Relaxed structures: Im-3m Na(111) on P63/mmc Hf3Al3C5(0001)

1 cell of Na(111) on 3 of Hf3Al3C5(0001), with [1-10] along [1-100]; the film is strained by −3.0% and −3.0% in the plane and +2.2% along its normal. The learned potential PET-MAD placed the film on the substrate, for up to three pairs of terminations. DFT then relaxed up to 6 Å on each side of the interface, with the rest of the substrate held and the rest of the film rigid, and the same atoms of each slab alone.

The interface (Al9C15Hf9Na10), relaxed in r2SCAN+rVV10:
43
Lattice="0 5.737 0 -4.9684 -2.8685 0 0 0 38.4" pbc="T T F"
Al -3.315 -0.002 6.997
Al -1.659 2.866 6.997
Al -0.003 5.735 6.997
C -1.659 0.953 7.217
C -3.315 3.822 7.217
C -0.003 3.822 7.217
Al -3.311 -1.911 9.177
Al -4.967 0.957 9.177
Al -1.655 0.957 9.177
C -3.312 0.001 10.087
C 0 0.001 10.087
C -1.656 2.869 10.087
Hf -1.657 -0.957 11.469
Hf -3.313 1.912 11.469
Hf -0.001 1.911 11.469
C -3.312 -1.912 12.765
C -1.656 0.956 12.765
C 0 3.825 12.765
Hf -3.31 -0.001 14.111
Hf -4.966 2.867 14.104
Hf -1.654 2.868 14.107
C -4.967 -0.957 15.456
C -3.312 1.912 15.456
C -1.654 4.78 15.456
Hf -4.966 0.957 16.731
Hf -1.647 0.955 16.732
Hf -3.309 3.818 16.731
C -4.968 2.868 18.143
C -3.312 0 18.25
C -1.655 2.869 18.186
Al -0.023 1.876 19.007
Al -3.331 1.951 19.009
Al -1.611 4.778 19.007
Na -3.314 0.001 21.3
Na -1.653 2.868 21.631
Na -4.959 2.868 22.151
Na -3.249 -0.01 24.468
Na -1.591 2.861 25.363
Na -4.904 2.86 26.627
Na -3.246 -0.008 27.912
Na -1.591 2.859 29.197
Na -4.895 2.867 30.184
Na -3.232 -0.006 31.502

The strained slab of Im-3m Na(111) alone (Na10), relaxed in r2SCAN+rVV10:
10
Lattice="0 5.737 0 -4.9684 -2.8685 0 0 0 24" pbc="T T F"
Na -3.24 0.015 6.548
Na -1.591 2.884 7.925
Na -4.892 2.876 8.851
Na -3.245 -0.003 10.177
Na -1.595 2.861 11.5
Na -4.904 2.858 12.578
Na -3.246 -0.009 13.863
Na -1.591 2.858 15.148
Na -4.895 2.865 16.135
Na -3.232 -0.008 17.453

The interface (Al9C15Hf9Na10), relaxed in r2SCAN+rVV10:
43
Lattice="0 5.737 0 -4.9684 -2.8685 0 0 0 38.4" pbc="T T F"
Al -4.964 -0.955 7.15
Al -3.308 1.913 7.15
Al -1.652 4.782 7.15
C -3.307 -0.001 7.686
C -4.963 2.868 7.686
C -1.651 2.868 7.686
Hf -3.313 -1.913 9.36
Hf -1.657 0.956 9.36
Hf -0.001 3.824 9.36
C -3.313 1.911 10.557
C -0.001 1.911 10.557
C -1.657 4.779 10.557
Hf -3.312 0 11.924
Hf 0 0 11.924
Hf -1.656 2.869 11.924
C -3.312 -1.912 13.28
C -1.656 0.956 13.28
C 0 3.825 13.28
Hf -1.656 -0.956 14.517
Hf -3.312 1.912 14.509
Hf 0 1.912 14.508
C -3.306 -0.003 16.021
C -0.007 -0.004 16.021
C -1.658 2.876 16.021
Al -3.328 -1.919 16.773
Al -4.955 0.946 16.773
Al -1.654 0.973 16.773
Al -3.272 -0.016 18.718
Al -1.664 2.91 18.719
Al -0.034 5.708 18.719
C -3.344 -1.926 18.803
C -4.942 0.934 18.803
C -1.651 0.989 18.803
Na 0 1.911 20.84
Na -3.314 1.908 20.988
Na -1.658 4.772 22.679
Na -0.005 1.891 24.18
Na -3.318 1.888 24.988
Na -1.656 4.758 26.417
Na -4.967 -0.978 27.702
Na -3.312 1.889 28.986
Na -1.647 4.765 29.974
Na -4.953 -0.976 31.291
